Relaxed structures: Cmcm Sr3Sn2O7(100) on F-43m InP(110)

3 cells of Sr3Sn2O7(100) on 4 of InP(110), with [010] along [001]; the film is strained by +1.6% and −2.8% in the plane and +0.5% along its normal. The learned potential PET-MAD placed the film on the substrate, for up to three pairs of terminations. DFT then relaxed up to 6 Å on each side of the interface, with the rest of the substrate held and the rest of the film rigid, and the same atoms of each slab alone.

The interface (44 In, 84 O, 44 P, 24 Sn and 36 Sr atoms), relaxed in r2SCAN+rVV10:
232
Lattice="0 5.886 0 -16.6482 0 0 0 0 56" pbc="T T F"
P -14.569 4.235 7.037
P -10.407 4.235 7.037
P -6.245 4.235 7.037
P -2.083 4.235 7.037
In -12.489 5.468 7.698
In -8.327 5.468 7.698
In -4.165 5.468 7.698
In -0.003 5.468 7.698
In -14.565 2.93 9.258
In -10.403 2.93 9.258
In -6.24 2.93 9.258
In -2.079 2.93 9.258
P -16.646 1.466 9.357
P -12.484 1.466 9.357
P -8.322 1.466 9.357
P -4.16 1.466 9.357
P -14.566 4.383 11.391
P -10.404 4.383 11.391
P -6.242 4.383 11.391
P -2.08 4.383 11.391
In -16.646 5.865 11.451
In -12.484 5.865 11.451
In -8.322 5.865 11.451
In -4.16 5.865 11.451
P -12.486 1.472 13.497
P -8.324 1.472 13.497
P -4.162 1.472 13.497
P 0 1.472 13.497
In -14.567 2.943 13.497
In -10.405 2.943 13.497
In -6.243 2.943 13.497
In -2.081 2.943 13.497
In -12.486 0 15.578
In -8.324 0 15.578
In -4.162 0 15.578
In 0 0 15.578
P -14.567 4.415 15.578
P -10.405 4.415 15.578
P -6.243 4.415 15.578
P -2.081 4.415 15.578
P -12.486 1.472 17.66
P -8.324 1.472 17.66
P -4.162 1.472 17.66
P 0 1.472 17.66
In -14.567 2.943 17.66
In -10.405 2.943 17.66
In -6.243 2.943 17.66
In -2.081 2.943 17.66
In -12.486 0 19.741
In -8.324 0 19.741
In -4.162 0 19.741
In 0 0 19.741
P -14.567 4.415 19.741
P -10.405 4.415 19.741
P -6.243 4.415 19.741
P -2.081 4.415 19.741
P -12.486 1.472 21.822
P -8.324 1.472 21.822
P -4.162 1.472 21.822
P 0 1.472 21.822
In -14.567 2.943 21.822
In -10.405 2.943 21.822
In -6.243 2.943 21.822
In -2.081 2.943 21.822
In -12.455 5.829 23.814
In -0.033 5.823 23.805
P -14.566 4.407 23.871
P -10.357 4.408 23.904
P -2.137 4.411 23.9
In -8.285 0.045 23.991
In -4.208 0.048 23.991
P -6.246 4.382 23.951
P -12.442 1.497 25.837
P -0.053 1.516 25.808
In -14.567 2.869 25.908
In -10.316 2.942 26
In -2.185 2.947 25.996
In -6.249 3 26.141
P -8.302 1.435 26.187
P -4.196 1.437 26.186
In -16.622 5.486 27.346
In -12.516 5.465 27.387
P -14.583 4.244 28.048
P -10.531 4.191 28.198
P -1.956 4.231 28.173
P -6.251 4.364 28.247
In -8.471 5.656 28.246
In -4.03 5.666 28.251
O -8.816 0.167 30.397
O -3.682 0.185 30.395
O -0.631 2.254 30.637
O -14.557 0.097 30.697
O -11.999 2.275 30.65
O -6.296 2.297 30.687
Sr -14.5 2.567 30.728
Sr -8.812 2.666 30.652
Sr -3.318 2.655 30.659
Sr -11.816 5.725 30.806
Sr -0.454 5.7 30.783
Sr -6.195 5.782 30.892
O -10.202 3.998 32.219
O -4.636 3.98 32.34
O -1.894 4.371 32.261
O -15.752 3.961 32.426
O -7.457 4.326 32.421
O -12.958 4.363 32.497
Sn -11.787 2.684 32.594
Sn -6.21 2.676 32.627
Sn -0.674 2.669 32.596
Sn -9.004 5.615 32.596
Sn -3.457 5.625 32.592
Sn -14.546 5.629 32.684
O -10.562 0.994 32.785
O -2.317 1.416 32.787
O -7.8 1.35 32.921
O -16.143 1.012 32.992
O -5.02 0.993 32.953
O -13.322 1.365 33.042
Sr -9.066 2.679 34.648
Sr -3.502 2.67 34.646
O -11.655 3.06 34.622
O -6.201 3.072 34.633
O -0.753 3.061 34.62
O -9.035 5.216 34.63
O -3.405 5.215 34.626
Sr -11.833 5.616 34.645
Sr -14.634 2.679 34.656
O -14.574 5.188 34.677
Sr -6.307 5.604 34.671
Sr -0.742 5.585 34.678
O -15.97 1.196 36.355
O -13.195 1.196 36.352
O -10.421 1.196 36.355
O -7.645 1.196 36.352
O -4.871 1.196 36.355
O -2.096 1.196 36.352
Sn -11.808 2.673 36.661
Sn -6.258 2.673 36.661
Sn -0.709 2.673 36.661
Sn -14.583 5.606 36.661
Sn -9.033 5.606 36.661
Sn -3.484 5.606 36.661
O -15.971 4.14 36.924
O -13.197 4.138 36.916
O -10.421 4.14 36.924
O -7.647 4.138 36.916
O -4.872 4.14 36.924
O -2.098 4.138 36.916
Sr -14.583 2.59 38.495
Sr -9.033 2.59 38.495
Sr -3.484 2.59 38.495
Sr -11.809 5.689 38.495
Sr -6.26 5.689 38.495
Sr -0.711 5.689 38.495
O -14.581 0.058 38.694
O -9.031 0.058 38.694
O -3.482 0.058 38.694
O -11.809 2.335 38.694
O -6.26 2.335 38.694
O -0.71 2.335 38.694
O -14.581 3.001 40.885
O -9.032 3.001 40.885
O -3.483 3.001 40.885
O -11.809 5.278 40.885
O -6.26 5.278 40.885
O -0.71 5.278 40.885
Sr -11.808 2.746 41.084
Sr -6.258 2.746 41.084
Sr -0.709 2.746 41.084
Sr -14.583 5.533 41.084
Sr -9.033 5.533 41.084
Sr -3.484 5.533 41.084
O -15.97 1.196 42.658
O -13.197 1.195 42.659
O -10.42 1.196 42.658
O -7.647 1.195 42.659
O -4.871 1.196 42.658
O -2.098 1.195 42.659
Sn -14.582 2.663 42.918
Sn -9.033 2.663 42.918
Sn -3.484 2.663 42.918
Sn -11.808 5.616 42.918
Sn -6.259 5.616 42.918
Sn -0.709 5.616 42.918
O -15.97 4.139 43.222
O -13.195 4.139 43.228
O -10.421 4.139 43.222
O -7.646 4.139 43.228
O -4.872 4.139 43.222
O -2.096 4.139 43.228
O -11.807 0.139 44.939
O -6.257 0.139 44.939
O -0.708 0.139 44.939
O -14.591 2.252 44.938
O -9.041 2.252 44.938
O -3.492 2.252 44.938
Sr -11.807 2.675 44.929
Sr -6.257 2.675 44.929
Sr -0.708 2.675 44.929
Sr -14.579 5.604 44.93
Sr -9.03 5.604 44.93
Sr -3.481 5.604 44.93
O -15.961 4.149 46.641
O -13.185 4.126 46.634
O -10.411 4.149 46.641
O -7.636 4.126 46.634
O -4.862 4.149 46.641
O -2.086 4.126 46.634
Sn -14.585 2.657 46.962
Sn -9.036 2.657 46.962
Sn -3.486 2.657 46.962
Sn -11.808 5.619 46.961
Sn -6.259 5.619 46.961
Sn -0.71 5.619 46.961
O -15.985 1.207 47.234
O -13.211 1.181 47.221
O -10.435 1.207 47.234
O -7.662 1.181 47.221
O -4.886 1.207 47.234
O -2.112 1.181 47.221
Sr -11.821 2.796 48.759
Sr -6.271 2.796 48.759
Sr -0.722 2.796 48.759
Sr -14.585 5.482 48.757
Sr -9.036 5.482 48.757
Sr -3.487 5.482 48.757
O -14.575 3.023 48.963
O -9.026 3.023 48.963
O -3.476 3.023 48.963
O -11.817 5.253 48.963
O -6.268 5.253 48.963
O -0.719 5.253 48.963

The strained slab of Cmcm Sr3Sn2O7(100) alone (84 O, 24 Sn and 36 Sr atoms), relaxed in r2SCAN+rVV10:
144
Lattice="0 5.886 0 -16.6482 0 0 0 0 32" pbc="T T F"
O -14.548 0.022 6.815
O -8.992 0.024 6.813
O -3.445 0.021 6.812
O -11.776 2.361 6.814
O -6.218 2.363 6.814
O -0.674 2.362 6.814
Sr -14.708 2.517 6.987
Sr -9.163 2.517 6.986
Sr -3.605 2.513 6.984
Sr -11.935 5.757 6.986
Sr -6.379 5.76 6.983
Sr -0.829 5.758 6.985
O -13.496 3.863 8.647
O -7.948 3.86 8.646
O -2.4 3.86 8.648
O -16.27 4.407 8.641
O -10.719 4.405 8.635
O -5.175 4.413 8.643
Sn -11.839 2.679 8.83
Sn -6.287 2.68 8.829
Sn -0.741 2.679 8.83
Sn -14.614 5.591 8.83
Sn -9.062 5.591 8.827
Sn -3.514 5.591 8.828
O -12.979 0.949 9.085
O -1.879 0.948 9.084
O -7.429 0.951 9.085
O -15.755 1.434 9.083
O -10.206 1.433 9.082
O -4.653 1.436 9.083
Sr -14.542 2.682 10.88
Sr -8.991 2.681 10.877
Sr -3.442 2.683 10.88
O -11.845 3.049 10.86
O -6.295 3.048 10.86
O -0.746 3.047 10.86
O -14.627 5.223 10.861
O -9.08 5.225 10.858
O -3.527 5.226 10.86
Sr -11.763 5.594 10.88
Sr -6.214 5.594 10.879
Sr -0.668 5.593 10.88
O -15.969 1.194 12.58
O -13.193 1.194 12.577
O -10.419 1.194 12.58
O -7.644 1.194 12.577
O -4.87 1.194 12.58
O -2.094 1.194 12.577
Sn -11.806 2.671 12.885
Sn -6.257 2.671 12.885
Sn -0.707 2.671 12.885
Sn -14.581 5.604 12.885
Sn -9.032 5.604 12.885
Sn -3.483 5.604 12.885
O -15.969 4.138 13.149
O -13.195 4.135 13.141
O -10.42 4.138 13.149
O -7.646 4.135 13.141
O -4.87 4.138 13.149
O -2.097 4.135 13.141
Sr -14.581 2.588 14.719
Sr -9.032 2.588 14.719
Sr -3.482 2.588 14.719
Sr -11.808 5.687 14.719
Sr -6.258 5.687 14.719
Sr -0.709 5.687 14.719
O -14.579 0.056 14.918
O -9.03 0.056 14.918
O -3.48 0.056 14.918
O -11.808 2.333 14.918
O -6.258 2.333 14.918
O -0.709 2.333 14.918
O -14.58 2.999 17.11
O -9.03 2.999 17.11
O -3.481 2.999 17.11
O -11.808 5.276 17.11
O -6.258 5.276 17.11
O -0.709 5.276 17.11
Sr -11.806 2.744 17.308
Sr -6.257 2.744 17.308
Sr -0.708 2.744 17.308
Sr -14.581 5.531 17.308
Sr -9.032 5.531 17.308
Sr -3.482 5.531 17.308
O -15.968 1.194 18.882
O -13.195 1.193 18.883
O -10.419 1.194 18.882
O -7.646 1.193 18.883
O -4.869 1.194 18.882
O -2.096 1.193 18.883
Sn -14.581 2.661 19.142
Sn -9.031 2.661 19.142
Sn -3.482 2.661 19.142
Sn -11.806 5.614 19.142
Sn -6.257 5.614 19.142
Sn -0.708 5.614 19.142
O -15.969 4.137 19.446
O -10.419 4.137 19.446
O -4.87 4.137 19.446
O -13.194 4.137 19.452
O -7.644 4.137 19.452
O -2.095 4.137 19.452
O -11.805 0.137 21.163
O -6.256 0.137 21.163
O -0.707 0.137 21.163
O -14.589 2.25 21.163
O -9.04 2.25 21.163
O -3.49 2.25 21.163
Sr -11.805 2.673 21.153
Sr -6.256 2.673 21.153
Sr -0.707 2.673 21.153
Sr -14.578 5.602 21.154
Sr -9.029 5.602 21.154
Sr -3.479 5.602 21.154
O -15.959 4.146 22.865
O -13.184 4.124 22.858
O -10.41 4.146 22.865
O -7.634 4.124 22.858
O -4.861 4.146 22.865
O -2.085 4.124 22.858
Sn -14.584 2.655 23.186
Sn -9.034 2.655 23.186
Sn -3.485 2.655 23.186
Sn -11.807 5.616 23.185
Sn -6.258 5.616 23.185
Sn -0.708 5.616 23.185
O -13.21 1.179 23.445
O -7.66 1.179 23.445
O -2.111 1.179 23.445
O -15.983 1.205 23.459
O -10.434 1.205 23.459
O -4.885 1.205 23.459
Sr -11.819 2.794 24.983
Sr -6.27 2.794 24.983
Sr -0.72 2.794 24.983
Sr -14.584 5.479 24.981
Sr -9.034 5.479 24.981
Sr -3.485 5.479 24.981
O -14.574 3.021 25.188
O -9.024 3.021 25.188
O -3.475 3.021 25.188
O -11.816 5.25 25.187
O -6.267 5.25 25.187
O -0.717 5.25 25.187
